Relaxed structures: Zr2Ni2GeSb

Films of Zr2Ni2GeSb with (110) faces were cut to different thicknesses. Each has the bulk's composition, and bare surfaces. The in-plane lattice was held at the bulk's, and all atoms relaxed.

Zr2Ni2GeSb (I-42d), relaxed in r2SCAN+rVV10:
{"group": "I-42d", "cell": {"a": 5.978, "c": 11.914}, "sites": [["Ge", "4a", 0, 0, 0], ["Ni", "8d", 0.2445, 0.25, 0.125], ["Sb", "4b", 0, 0, 0.5], ["Zr", "8c", 0, 0, 0.2449]]}

The (110) surface of Zr2Ni2GeSb (I-42d), 4.2 Å film, relaxed in r2SCAN:
12
Lattice="7.3263 0.0007 0 -2.4187 6.9155 0 0 0 15.1529" pbc="T T F"
Sb 6.083 3.485 6.262
Ni 6.074 0.892 6.645
Ni 1.242 4.317 6.601
Zr 3.655 5.253 6.631
Zr 1.265 1.653 6.664
Ge 1.293 6.878 6.658
Zr 4.864 1.796 8.522
Ge 2.503 3.42 8.494
Ni 4.865 4.349 8.508
Zr 0.056 5.111 8.489
Ni 2.452 0.859 8.551
Sb 7.293 0.028 8.891

The (110) surface of Zr2Ni2GeSb (I-42d), 4.2 Å film, relaxed in PBEsol:
12
Lattice="7.2754 -0.0001 0 -2.4027 6.8672 0 0 0 15.1529" pbc="T T F"
Sb 6.036 3.466 6.273
Ni 6.031 0.882 6.649
Ni 1.237 4.285 6.599
Zr 3.631 5.207 6.634
Zr 1.25 1.653 6.672
Ge 1.289 6.826 6.667
Zr 4.833 1.773 8.519
Ge 2.49 3.392 8.486
Ni 4.83 4.315 8.504
Zr 0.048 5.086 8.481
Ni 2.438 0.851 8.554
Sb 7.238 0.033 8.88

The (110) surface of Zr2Ni2GeSb (I-42d), 4.2 Å film, relaxed in r2SCAN+rVV10:
12
Lattice="7.3044 0.0001 0 -2.412 6.8947 0 0 0 15.1529" pbc="T T F"
Sb 6.066 3.474 6.266
Ni 6.053 0.889 6.643
Ni 1.237 4.305 6.601
Zr 3.644 5.234 6.626
Zr 1.266 1.648 6.655
Ge 1.286 6.859 6.654
Zr 4.85 1.786 8.527
Ge 2.492 3.411 8.499
Ni 4.847 4.337 8.509
Zr 0.06 5.095 8.498
Ni 2.443 0.858 8.552
Sb 7.272 0.026 8.887

The (110) surface of Zr2Ni2GeSb (I-42d), 6.3 Å film, relaxed in r2SCAN:
18
Lattice="7.3263 0.0007 0 -2.4187 6.9155 0 0 0 17.2575" pbc="T T F"
Sb 6.106 3.455 6.293
Zr 3.587 5.184 6.546
Ni 6.082 0.843 6.627
Zr 1.347 1.717 6.58
Ge 1.266 6.902 6.554
Ni 1.275 4.302 6.661
Sb 7.322 0.004 8.629
Zr 4.843 1.762 8.629
Ge 2.439 3.468 8.629
Ni 4.828 4.333 8.59
Zr 0.05 5.164 8.629
Ni 2.412 0.928 8.668
Ni 6.12 0.897 10.631
Ni 1.268 4.292 10.596
Zr 1.198 1.819 10.711
Ge -1.189 3.442 10.704
Zr 3.732 5.077 10.677
Sb 3.663 0.012 10.964

The (110) surface of Zr2Ni2GeSb (I-42d), 6.3 Å film, relaxed in PBEsol:
18
Lattice="7.2754 -0.0001 0 -2.4027 6.8672 0 0 0 17.2575" pbc="T T F"
Sb 6.062 3.433 6.311
Ni 6.04 0.84 6.627
Zr 1.326 1.709 6.594
Zr 3.57 5.145 6.56
Ge 1.261 6.849 6.574
Ni 1.261 4.276 6.664
Sb 7.27 0.003 8.629
Zr 4.815 1.746 8.629
Ge 2.421 3.444 8.629
Ni 4.798 4.299 8.591
Zr 0.049 5.128 8.629
Ni 2.4 0.919 8.667
Ni 6.074 0.888 10.63
Ni 1.253 4.265 10.593
Zr 1.195 1.798 10.697
Ge -1.175 3.415 10.684
Zr 3.697 5.051 10.664
Sb 3.634 0.011 10.947

The (110) surface of Zr2Ni2GeSb (I-42d), 6.3 Å film, relaxed in r2SCAN+rVV10:
18
Lattice="7.3044 0.0001 0 -2.412 6.8947 0 0 0 17.2575" pbc="T T F"
Sb 6.087 3.446 6.299
Zr 3.579 5.167 6.546
Ni 6.064 0.841 6.628
Zr 1.343 1.71 6.578
Ge 1.263 6.879 6.559
Ni 1.27 4.29 6.663
Sb 7.299 0.004 8.629
Zr 4.829 1.757 8.629
Ge 2.431 3.458 8.629
Ni 4.813 4.32 8.591
Zr 0.049 5.149 8.629
Ni 2.404 0.926 8.666
Ni 6.101 0.893 10.629
Ni 1.262 4.279 10.595
Zr 1.197 1.81 10.712
Ge -1.184 3.431 10.699
Zr 3.721 5.063 10.679
Sb 3.65 0.012 10.958

The (110) surface of Zr2Ni2GeSb (I-42d), 8.4 Å film, relaxed in r2SCAN:
24
Lattice="7.3263 0.0007 0 -2.4187 6.9155 0 0 0 19.362" pbc="T T F"
Sb -1.21 3.469 6.243
Zr 1.376 1.715 6.527
Zr 3.596 5.165 6.534
Ge 1.267 6.89 6.51
Ni 6.089 0.85 6.621
Ni 1.288 4.286 6.684
Sb 0.006 0.016 8.619
Ni 2.429 0.92 8.643
Zr 4.851 1.805 8.568
Ge 2.433 3.459 8.646
Ni 4.845 4.331 8.624
Zr 0.021 5.133 8.612
Sb 3.669 0.017 10.743
Ni 6.092 0.92 10.719
Ge 6.096 3.46 10.716
Ni 1.182 4.33 10.738
Zr 1.188 1.805 10.794
Zr 3.684 5.134 10.75
Ni 2.426 0.849 12.741
Ni 4.951 4.286 12.678
Zr 5.039 1.716 12.835
Zr -0.067 5.164 12.828
Ge -2.396 6.89 12.852
Sb 2.454 3.469 13.119

The (110) surface of Zr2Ni2GeSb (I-42d), 8.4 Å film, relaxed in PBEsol:
24
Lattice="7.2754 -0.0001 0 -2.4027 6.8672 0 0 0 19.362" pbc="T T F"
Sb 6.068 3.447 6.27
Zr 1.349 1.704 6.548
Ge 1.264 6.837 6.544
Ni 6.051 0.846 6.63
Zr 3.581 5.132 6.558
Ni 1.27 4.261 6.693
Sb 0.005 0.016 8.63
Ni 2.414 0.91 8.641
Zr 4.823 1.788 8.583
Ge 2.416 3.434 8.649
Ni 4.815 4.296 8.628
Zr 0.019 5.097 8.623
Sb 3.642 0.016 10.732
Ni 6.052 0.91 10.721
Ge 6.054 3.434 10.713
Ni 1.178 4.296 10.734
Zr 3.657 5.097 10.739
Zr 1.185 1.788 10.779
Ni 2.414 0.846 12.732
Ni 4.908 4.261 12.669
Zr 4.986 1.704 12.814
Zr -0.057 5.132 12.804
Ge -2.373 6.837 12.818
Sb 2.43 3.447 13.092

The (110) surface of Zr2Ni2GeSb (I-42d), 8.4 Å film, relaxed in r2SCAN+rVV10:
24
Lattice="7.3044 0.0001 0 -2.412 6.8947 0 0 0 19.362" pbc="T T F"
Sb -1.208 3.459 6.252
Zr 1.369 1.708 6.53
Zr 3.589 5.149 6.537
Ge 1.264 6.869 6.519
Ni 6.072 0.847 6.625
Ni 1.282 4.275 6.688
Sb 0.004 0.017 8.622
Ni 2.421 0.916 8.645
Zr 4.837 1.799 8.573
Ge 2.425 3.449 8.648
Ni 4.831 4.317 8.627
Zr 0.021 5.118 8.615
Sb 3.657 0.017 10.74
Ni 6.073 0.916 10.717
Ge 6.078 3.449 10.714
Ni 1.178 4.317 10.735
Zr 3.673 5.118 10.747
Zr 1.185 1.798 10.789
Ni 2.42 0.847 12.738
Ni 4.934 4.275 12.674
Zr 5.021 1.708 12.832
Zr -0.063 5.149 12.825
Ge -2.388 6.868 12.843
Sb 2.445 3.459 13.11
